Relaxed structures from a DFT study of the etch step *TiF2 + HCl(g) → *TiF2-Cl + H (on 1 F) (HCl splitting its H-Cl bond) on fluorinated anatase TiO2(101), with 5.2 terminal F and 5.2 bridging F per nm²

They can include metastable forms, forms that only their symmetry keeps from distorting, and reference structures, such as a clean host or a free molecule. Many lattices were held, and may come from another functional. Learned potentials proposed many of the starting structures, and made any amorphous part.

A slab (1 Cl, 24 F, 1 H, 84 O and 48 Ti atoms), relaxed in r2SCAN+rVV10 with the first 42 atoms held:
158
Lattice="11.3252 0 0 0 10.2475 0 0 0 30" pbc="T T F"
F 3.767 3.546 6.002
F 7.538 3.544 6.002
F 11.314 3.545 6
F 1.879 8.669 6.002
F 5.65 8.667 6.001
F 9.429 8.669 6.001
F 3.764 1.224 7.089
F 7.542 1.224 7.09
F 11.317 1.224 7.089
F 1.877 6.347 7.089
F 5.652 6.347 7.089
F 9.429 6.348 7.089
Ti 3.766 3.128 7.697
Ti 7.542 3.128 7.697
Ti 11.317 3.127 7.695
Ti 1.878 8.25 7.697
Ti 5.652 8.25 7.697
Ti 9.428 8.251 7.696
O 1.878 3.411 7.979
O 5.653 3.412 7.982
O 9.428 3.411 7.98
O 3.765 8.535 7.982
O 7.541 8.535 7.98
O 11.316 8.536 7.98
O 3.765 4.921 8.495
O 7.541 4.921 8.493
O 11.316 4.92 8.493
O 1.878 10.044 8.495
O 5.653 10.044 8.493
O 9.428 10.045 8.494
Ti 3.766 0.142 8.724
Ti 7.541 0.141 8.724
Ti 11.317 0.142 8.724
Ti 1.879 5.265 8.725
Ti 5.654 5.265 8.725
Ti 9.43 5.266 8.725
O 3.767 1.957 9.402
O 7.542 1.957 9.403
O 11.316 1.958 9.403
O 1.879 7.081 9.402
O 5.655 7.081 9.403
O 9.43 7.081 9.403
O 1.875 4.924 10.566
O 5.652 4.926 10.573
O 9.425 4.923 10.567
O 3.77 10.045 10.563
O 7.539 10.048 10.569
O 11.315 10.05 10.566
Ti 3.767 1.672 11.264
Ti 7.538 1.672 11.266
Ti 11.312 1.677 11.263
Ti 1.879 6.799 11.265
Ti 5.657 6.81 11.279
Ti 9.427 6.792 11.265
O 1.878 2.024 11.464
O 5.652 2.023 11.466
O 9.424 2.018 11.466
O 3.77 7.141 11.465
O 7.543 7.139 11.476
O 11.317 7.137 11.476
O 3.77 3.508 12.033
O 7.534 3.51 12.02
O 11.31 3.509 12.03
O 1.879 8.632 12.021
O 5.658 8.63 12.027
O 9.428 8.632 12.022
Ti 1.877 3.852 12.219
Ti 5.652 3.877 12.189
Ti 9.423 3.85 12.23
Ti 3.764 8.976 12.22
Ti 7.548 8.985 12.231
Ti 11.315 8.976 12.221
O 3.762 0.577 12.893
O 7.54 0.59 12.912
O 11.313 0.591 12.903
O 1.906 5.714 12.904
O 5.655 5.704 12.931
O 9.424 5.702 12.909
O 5.668 3.544 14.097
O 9.391 3.536 14.101
O 1.864 3.555 14.083
O 3.769 8.668 14.093
O 7.543 8.68 14.105
O 11.309 8.681 14.088
Ti 3.756 0.276 14.768
Ti 7.529 0.278 14.791
Ti 11.306 0.283 14.77
Ti 1.88 5.415 14.771
Ti 5.664 5.417 14.83
Ti 9.438 5.402 14.782
O 5.651 0.637 14.949
O 11.323 5.788 14.93
O 1.868 0.636 14.952
O 9.418 0.667 14.956
O 3.775 5.737 15.029
O 7.553 5.749 15.007
O 3.756 2.137 15.441
O 1.892 7.247 15.546
O 5.664 7.238 15.545
O 11.315 2.099 15.607
Ti 5.646 2.506 15.645
O 9.433 7.24 15.556
O 7.504 2.097 15.663
Ti 1.874 2.46 15.736
Ti 9.43 2.462 15.779
Ti 0 7.584 15.758
Ti 3.769 7.595 15.767
Ti 7.562 7.587 15.773
O 1.788 4.334 16.4
O 9.532 4.337 16.413
O 0.005 9.468 16.408
O 3.774 9.492 16.429
O 7.571 9.48 16.432
O 5.711 4.277 16.467
H 4.196 2.016 17.616
O 5.166 2.122 17.638
O 2.082 2.196 17.597
O 9.382 2.216 17.642
O 0.005 7.323 17.608
O 3.806 7.336 17.617
O 7.535 7.336 17.628
Ti 1.908 4.072 18.238
Ti 0.024 9.174 18.247
Ti 9.457 4.079 18.268
O 3.758 4.483 18.342
O 7.619 4.653 18.269
Ti 3.82 9.2 18.29
Ti 7.559 9.175 18.277
Ti 5.724 4.067 18.391
O 11.324 4.426 18.486
O 1.903 9.514 18.496
O 9.482 9.503 18.486
O 5.685 9.572 18.474
O 0.026 0.795 18.958
O 1.892 5.903 19.021
F 6.874 2.689 19.147
O 5.665 5.816 19.125
O 9.48 5.924 19.144
O 3.775 0.663 19.204
O 7.618 0.56 19.253
Ti 9.485 1.046 19.342
Ti 3.76 6.194 19.298
Ti 1.907 1.04 19.36
Ti 0.026 6.192 19.371
Ti 7.611 6.214 19.355
Ti 5.739 1.072 19.531
F 1.793 2.971 19.862
F 9.45 2.994 19.9
F 0.041 8.094 19.914
F 3.831 8.091 19.907
F 7.546 8.076 19.944
Cl 4.787 3.045 20.58
F 9.644 0.697 21.043
F 7.547 5.625 21.004
F 3.683 5.802 21
F 5.745 0.337 21.105
F 1.774 0.658 21.053
F 0.096 5.753 21.057
